Relaxed crystal structures

Pd3Bi2P (Cmc21), relaxed in r2SCAN:
{"group": "Cmc2_1", "cell": {"a": 12.379, "b": 6.643, "c": 5.776}, "sites": [["Pd", "4a", 0, 0.0535, 0], ["Pd", "8b", 0.1151, 0.4578, 0.0142], ["Bi", "8b", 0.1776, 0.1585, 0.6949], ["P", "4a", 0, 0.3039, 0.3073]]}

Ni2BiSb (P-6m2), relaxed in r2SCAN:
{"group": "P-6m2", "cell": {"a": 4.013, "c": 5.217}, "sites": [["Ni", "2g", 0, 0, 0.2594], ["Bi", "1c", "1/3", "2/3", 0], ["Sb", "1f", "2/3", "1/3", 0.5]]}

NiPtBi2 (Pmma), relaxed in r2SCAN:
{"group": "Pmma", "cell": {"a": 5.439, "b": 4.225, "c": 7.387}, "sites": [["Ni", "2a", 0, 0, 0], ["Pt", "2d", 0, 0.5, 0.5], ["Bi", "2e", 0.25, 0, 0.3169], ["Bi", "2f", 0.25, 0.5, 0.8483]]}

NiPdBi2 (P-3m1), relaxed in r2SCAN:
{"group": "P-3m1", "cell": {"a": 4.187, "c": 5.517}, "sites": [["Ni", "1a", 0, 0, 0], ["Pd", "1b", 0, 0, 0.5], ["Bi", "2d", "1/3", "2/3", 0.2295]]}

Ni4Bi3Sb (Pmm2), relaxed in r2SCAN:
{"group": "Pmm2", "cell": {"a": 5.248, "b": 4.059, "c": 7.036}, "sites": [["Ni", "2e", 0.2464, 0, 0.003], ["Ni", "2f", 0.2429, 0.5, 0.4854], ["Sb", "1a", 0, 0, 0.3277], ["Bi", "1b", 0, 0.5, 0.8268], ["Bi", "1c", 0.5, 0, 0.6593], ["Bi", "1d", 0.5, 0.5, 0.1611]]}

NiPdBi2 (Pmma), relaxed in r2SCAN:
{"group": "Pmma", "cell": {"a": 5.535, "b": 4.154, "c": 7.295}, "sites": [["Ni", "2a", 0, 0, 0], ["Pd", "2d", 0, 0.5, 0.5], ["Bi", "2e", 0.25, 0, 0.3148], ["Bi", "2f", 0.25, 0.5, 0.8472]]}

Ni2Pd2Bi3Sb (Pmm2), relaxed in r2SCAN:
{"group": "Pmm2", "cell": {"a": 5.53, "b": 4.11, "c": 7.202}, "sites": [["Ni", "2e", 0.2427, 0, 0], ["Pd", "2f", 0.2472, 0.5, 0.4817], ["Sb", "1a", 0, 0, 0.3069], ["Bi", "1b", 0, 0.5, 0.8359], ["Bi", "1c", 0.5, 0, 0.6766], ["Bi", "1d", 0.5, 0.5, 0.1414]]}

NiRhBiTe (P3m1), relaxed in r2SCAN:
{"group": "P3m1", "cell": {"a": 4.095, "c": 5.415}, "sites": [["Ni", "1a", 0, 0, 0], ["Rh", "1a", 0, 0, 0.511], ["Bi", "1b", "1/3", "2/3", 0.2528], ["Te", "1c", "2/3", "1/3", 0.7651]]}

Ni2Pd2Bi3Sb (P-6m2), relaxed in r2SCAN:
{"group": "P-6m2", "cell": {"a": 4.132, "c": 11.053}, "sites": [["Ni", "2g", 0, 0, 0.1107], ["Pd", "2g", 0, 0, 0.3633], ["Sb", "1c", "1/3", "2/3", 0], ["Bi", "2i", "2/3", "1/3", 0.2288], ["Bi", "1d", "1/3", "2/3", 0.5]]}
